Relaxed structures: Pnma GeSe(100) on I4122 CdAs2(110)

3 cells of GeSe(100) on 2 of CdAs2(110), with [001] along [001]; the film is strained by +2.8% and −0.4% in the plane and −0.6% along its normal. The learned potential PET-MAD placed the film on the substrate, for up to three pairs of terminations. DFT then relaxed up to 6 Å on each side of the interface, with the rest of the substrate held and the rest of the film rigid, and the same atoms of each slab alone.

The interface (32 As, 16 Cd, 30 Ge and 30 Se atoms), relaxed in r2SCAN+rVV10:
108
Lattice="4.7008 0 0 0 11.3092 0 0 0 61.44" pbc="T T F"
Cd 0.021 11.258 6.627
As 0.635 4.64 7.966
As 4.064 6.673 7.962
As 1.862 1.122 8.094
As 2.836 10.188 8.108
Cd 3.63 2.998 9.141
Cd 1.07 8.304 9.149
As 1.734 4.602 10.135
As 2.966 6.702 10.136
As 0.577 1.075 10.17
As 4.131 10.235 10.18
Cd 2.35 0 11.915
Cd 0 5.655 11.915
As 4.113 1.071 13.67
As 2.938 4.583 13.67
As 1.763 6.726 13.67
As 0.588 10.238 13.67
Cd 1.175 2.827 14.742
Cd 3.526 8.482 14.742
As 2.938 1.071 15.813
As 4.113 4.583 15.813
As 0.588 6.726 15.813
As 1.763 10.238 15.813
Cd 0 0 17.569
Cd 2.35 5.655 17.569
As 1.763 1.071 19.325
As 0.588 4.583 19.325
As 4.113 6.726 19.325
As 2.938 10.238 19.325
Cd 3.526 2.827 20.396
Cd 1.175 8.482 20.396
As 0.588 1.071 21.468
As 1.763 4.583 21.468
As 2.938 6.726 21.468
As 4.113 10.238 21.468
Cd 4.683 5.62 23.202
Cd 2.338 0.014 23.25
As 2.901 4.585 24.941
As 1.772 6.76 24.883
As 0.538 10.298 25.047
As 4.035 1.104 25.06
Cd 3.434 8.57 26.038
Cd 1.199 2.768 26.15
As 0.541 6.771 26.986
As 4.121 4.607 27.052
As 1.704 10.313 27.201
As 2.957 1.095 27.267
Cd 2.43 5.971 28.632
Ge 4.585 10.466 29.183
Ge 3.946 2.754 30.155
Se 1.124 1.069 30.303
Ge 4.183 6.728 30.48
Se 1.17 8.476 30.486
Se 0.983 4.717 30.597
Se 3.39 10.413 32.509
Se 3.422 2.784 32.674
Se 3.45 6.657 32.81
Ge 1.697 0.853 32.889
Ge 1.742 8.653 33.005
Ge 1.802 4.69 33.071
Ge 0.501 2.862 35.627
Ge 0.501 6.631 35.627
Ge 0.501 10.401 35.627
Se 3.501 0.97 35.918
Se 3.501 4.74 35.918
Se 3.501 8.51 35.918
Se 1.15 2.853 38.111
Se 1.15 6.623 38.111
Se 1.15 10.393 38.111
Ge 2.85 0.974 38.401
Ge 2.85 4.744 38.401
Ge 2.85 8.514 38.401
Ge 4.001 2.842 41.047
Ge 4.001 6.611 41.047
Ge 4.001 10.381 41.047
Se 0.999 0.963 41.337
Se 0.999 4.733 41.337
Se 0.999 8.503 41.337
Se 3.35 2.85 43.529
Se 3.35 6.62 43.529
Se 3.35 10.389 43.529
Ge 1.65 0.958 43.819
Ge 1.65 4.727 43.819
Ge 1.65 8.497 43.819
Ge 0.501 2.862 46.468
Ge 0.501 6.631 46.468
Ge 0.501 10.401 46.468
Se 3.501 0.97 46.758
Se 3.501 4.74 46.758
Se 3.501 8.51 46.758
Se 1.15 2.853 48.951
Se 1.15 6.623 48.951
Se 1.15 10.393 48.951
Ge 2.85 0.974 49.242
Ge 2.85 4.744 49.242
Ge 2.85 8.514 49.242
Ge 4 2.861 52.005
Ge 4 6.631 52.005
Ge 4 10.4 52.005
Se 1.011 0.975 52.246
Se 1.011 4.745 52.246
Se 1.011 8.514 52.246
Se 3.349 2.859 54.467
Se 3.349 6.628 54.467
Se 3.349 10.398 54.467
Ge 1.634 0.973 54.705
Ge 1.634 4.743 54.705
Ge 1.634 8.513 54.705

The strained slab of Pnma GeSe(100) alone (30 Ge and 30 Se atoms), relaxed in r2SCAN+rVV10:
60
Lattice="4.7008 0 0 0 11.3092 0 0 0 38.4" pbc="T T F"
Ge 4.028 2.885 6.956
Ge 4.028 6.654 6.956
Ge 4.027 10.425 6.955
Se 1.04 1 7.176
Se 1.041 4.77 7.176
Se 1.04 8.54 7.177
Se 3.402 2.881 9.411
Se 3.403 6.65 9.412
Se 3.403 10.421 9.412
Ge 1.685 0.997 9.649
Ge 1.685 4.766 9.649
Ge 1.687 8.536 9.649
Ge 0.542 2.883 12.394
Ge 0.542 6.653 12.394
Ge 0.542 10.423 12.394
Se 3.542 0.992 12.684
Se 3.542 4.761 12.684
Se 3.542 8.531 12.684
Se 1.191 2.875 14.877
Se 1.191 6.645 14.877
Se 1.191 10.415 14.877
Ge 2.891 0.996 15.168
Ge 2.891 4.765 15.168
Ge 2.891 8.535 15.168
Ge 4.042 2.863 17.813
Ge 4.042 6.633 17.813
Ge 4.042 10.403 17.813
Se 1.04 0.985 18.104
Se 1.04 4.755 18.104
Se 1.04 8.524 18.104
Se 3.391 2.871 20.296
Se 3.391 6.641 20.296
Se 3.391 10.411 20.296
Ge 1.691 0.979 20.585
Ge 1.691 4.749 20.585
Ge 1.691 8.519 20.585
Ge 0.542 2.883 23.234
Ge 0.542 6.653 23.234
Ge 0.542 10.423 23.234
Se 3.542 0.992 23.525
Se 3.542 4.761 23.525
Se 3.542 8.531 23.525
Se 1.191 2.875 25.718
Se 1.191 6.645 25.718
Se 1.191 10.415 25.718
Ge 2.891 0.996 26.009
Ge 2.891 4.765 26.009
Ge 2.891 8.535 26.009
Ge 4.041 2.882 28.772
Ge 4.041 6.652 28.772
Ge 4.041 10.422 28.772
Se 1.052 0.997 29.013
Se 1.052 4.766 29.013
Se 1.052 8.536 29.013
Se 3.39 2.88 31.233
Se 3.39 6.65 31.233
Se 3.39 10.42 31.233
Ge 1.675 0.995 31.472
Ge 1.675 4.765 31.472
Ge 1.675 8.534 31.472
